Relaxed crystal structures

KSn3P3 (P3m1), relaxed in r2SCAN+rVV10:
{"group": "P3m1", "cell": {"a": 4.006, "c": 13.233}, "sites": [["K", "1a", 0, 0, 0], ["P", "1b", "1/3", "2/3", 0.1664], ["Sn", "1c", "2/3", "1/3", 0.2602], ["P", "1a", 0, 0, 0.4193], ["Sn", "1b", "1/3", "2/3", 0.5051], ["Sn", "1b", "1/3", "2/3", 0.7254], ["P", "1c", "2/3", "1/3", 0.8137]]}

KSn4P3 (R-3m), relaxed in r2SCAN+rVV10:
{"group": "R-3m", "cell": {"a": 4.012, "c": 44.781}, "sites": [["K", "3b", 0, 0, 0.5], ["P", "3a", 0, 0, 0], ["P", "6c", 0, 0, 0.4098], ["Sn", "6c", 0, 0, 0.2996], ["Sn", "6c", 0, 0, 0.105]]}

KGeP (R3m), relaxed in r2SCAN+rVV10:
{"group": "R3m", "cell": {"a": 3.72, "c": 18.661}, "sites": [["Ge", "3a", 0, 0, 0], ["P", "3a", 0, 0, 0.3944], ["K", "3a", 0, 0, 0.1925]]}

KSiP (P63mc), relaxed in r2SCAN:
{"group": "P6_3mc", "cell": {"a": 3.638, "c": 12.51}, "sites": [["Si", "2a", 0, 0, 0], ["P", "2b", "1/3", "2/3", 0.0855], ["K", "2b", "1/3", "2/3", 0.7845]]}

KGe3P (P3m1), relaxed in r2SCAN:
{"group": "P3m1", "cell": {"a": 3.879, "c": 9.556}, "sites": [["P", "1a", 0, 0, 0], ["Ge", "1b", "1/3", "2/3", 0.1082], ["Ge", "1b", "1/3", "2/3", 0.3641], ["Ge", "1c", "2/3", "1/3", 0.4614], ["K", "1b", "1/3", "2/3", 0.7318]]}

KAgTe2 (P4/mbm), relaxed in r2SCAN:
{"group": "P4/mbm", "cell": {"a": 8.19, "c": 4.075}, "sites": [["K", "2a", 0, 0, 0], ["Ag", "2d", 0, 0.5, 0], ["Te", "4h", 0.1525, 0.6525, 0.5]]}
